Relaxed structures: I41/amd YSi2(001) on Fm-3m Ir2P(110)

4 cells of YSi2(001) on 3 of Ir2P(110), with [010] along [1-10]; the film is strained by +5.0% and −1.1% in the plane and −2.8% along its normal. The learned potential PET-MAD placed the film on the substrate, for up to three pairs of terminations. DFT then relaxed up to 6 Å on each side of the interface, with the rest of the substrate held and the rest of the film rigid, and the same atoms of each slab alone.

The interface (36 Ir, 18 P, 32 Si and 16 Y atoms), relaxed in r2SCAN+rVV10:
102
Lattice="3.911 0 0 0 16.5929 0 0 0 38.4" pbc="T T F"
Ir 0.003 1.362 7.194
P 1.959 2.77 7.177
Ir 0.004 4.173 7.195
Ir 0.003 6.893 7.194
P 1.959 8.301 7.177
Ir 0.004 9.704 7.195
Ir 0.003 12.424 7.194
P 1.959 13.832 7.177
Ir 0.004 15.235 7.195
P 0.004 0.003 9.079
Ir 1.959 1.385 9.114
Ir 1.958 4.148 9.116
P 0.004 5.533 9.079
Ir 1.959 6.915 9.114
Ir 1.958 9.679 9.116
P 0.004 11.064 9.079
Ir 1.959 12.446 9.114
Ir 1.958 15.21 9.116
Ir 0.002 1.382 11.049
Ir 0.002 4.149 11.049
Ir 0.002 6.913 11.049
Ir 0.002 9.68 11.049
Ir 0.002 12.444 11.049
Ir 0.002 15.211 11.049
P 1.958 2.767 11.065
P 1.958 8.298 11.065
P 1.958 13.829 11.065
P 0.004 0.041 12.993
Ir 1.948 4.165 13.049
P 0.008 5.511 12.998
Ir 1.956 6.932 12.97
Ir 1.949 9.712 13.025
P 3.907 11.071 12.989
Ir 1.956 12.448 12.998
Ir 1.953 15.235 12.98
Ir 1.965 1.396 13.088
Ir 3.902 6.962 14.88
P 1.951 8.332 14.907
P 1.954 13.829 14.877
Ir 3.899 15.199 14.895
P 1.965 2.832 15.038
Ir 3.896 9.677 15.025
Ir 0.006 12.47 14.973
Ir 0.027 1.438 15.131
Ir 3.902 4.182 15.073
P 2.813 6.042 16.581
P 0.002 11.092 16.792
P 0.015 16.435 16.757
Ir 1.922 15.062 16.998
Ir 1.941 4.044 17.184
Ir 1.912 9.502 17.192
Ir 1.978 12.391 17.151
Ir 2.053 1.266 17.378
Ir 0.844 6.754 17.539
Si 0.022 13.741 18.105
Si 3.899 8.808 18.343
Si 0.049 4.625 18.408
Si 0.097 1.616 18.615
Y 2.062 11.202 19.79
Y 2.043 15.565 19.832
Y 2.149 7.084 19.927
Y 2.057 3.014 20.053
Si 0.099 13.337 20.609
Si 0.148 9.211 20.844
Si 0.138 5.05 20.949
Si 0.098 0.85 20.955
Si 0.114 11.34 21.992
Si 0.098 15.3 22.028
Si 0.111 2.951 22.127
Si 0.166 7.141 22.065
Y 2.068 13.277 23.132
Y 2.066 0.832 23.233
Y 2.099 9.189 23.212
Y 2.092 5.048 23.287
Si 0.126 2.936 24.373
Si 0.126 7.084 24.373
Si 0.126 11.232 24.373
Si 0.126 15.381 24.373
Si 2.082 2.937 25.634
Si 2.082 7.085 25.634
Si 2.082 11.233 25.634
Si 2.082 15.382 25.634
Y 0.125 0.861 26.698
Y 0.125 5.009 26.698
Y 0.125 9.158 26.698
Y 0.125 13.306 26.698
Si 2.086 2.932 27.923
Si 2.086 7.08 27.923
Si 2.086 11.229 27.923
Si 2.086 15.377 27.923
Si 2.083 0.856 29.073
Si 2.083 5.004 29.073
Si 2.083 9.152 29.073
Si 2.083 13.3 29.073
Y 0.129 2.934 30.305
Y 0.129 7.082 30.305
Y 0.129 11.23 30.305
Y 0.129 15.379 30.305
Si 2.083 0.858 31.357
Si 2.083 5.006 31.357
Si 2.083 9.155 31.357
Si 2.083 13.303 31.357

The strained slab of I41/amd YSi2(001) alone (32 Si and 16 Y atoms), relaxed in r2SCAN+rVV10:
48
Lattice="3.911 0 0 0 16.5929 0 0 0 25.92" pbc="T T F"
Si 0.142 0.952 6.662
Si 0.142 5.1 6.662
Si 0.142 9.248 6.662
Si 0.142 13.396 6.662
Y 2.098 3.026 7.722
Y 2.098 7.174 7.722
Y 2.098 11.322 7.722
Y 2.098 15.47 7.722
Si 0.142 0.951 8.922
Si 0.142 5.099 8.922
Si 0.142 9.248 8.922
Si 0.142 13.396 8.922
Si 0.142 3.025 10.05
Si 0.142 7.174 10.05
Si 0.142 11.322 10.05
Si 0.142 15.47 10.05
Y 2.098 0.952 11.281
Y 2.098 5.1 11.281
Y 2.098 9.248 11.281
Y 2.098 13.397 11.281
Si 0.142 3.026 12.329
Si 0.142 7.174 12.329
Si 0.142 11.323 12.329
Si 0.142 15.471 12.329
Si 2.098 3.027 13.59
Si 2.098 7.175 13.59
Si 2.098 11.323 13.59
Si 2.098 15.472 13.59
Y 0.142 0.951 14.654
Y 0.142 5.1 14.654
Y 0.142 9.248 14.654
Y 0.142 13.396 14.654
Si 2.102 3.022 15.879
Si 2.102 7.171 15.879
Si 2.102 11.319 15.879
Si 2.102 15.467 15.879
Si 2.1 0.946 17.029
Si 2.1 5.094 17.029
Si 2.1 9.242 17.029
Si 2.1 13.39 17.029
Y 0.145 3.024 18.261
Y 0.145 7.172 18.261
Y 0.145 11.32 18.261
Y 0.145 15.469 18.261
Si 2.099 0.948 19.313
Si 2.099 5.097 19.313
Si 2.099 9.245 19.313
Si 2.099 13.393 19.313
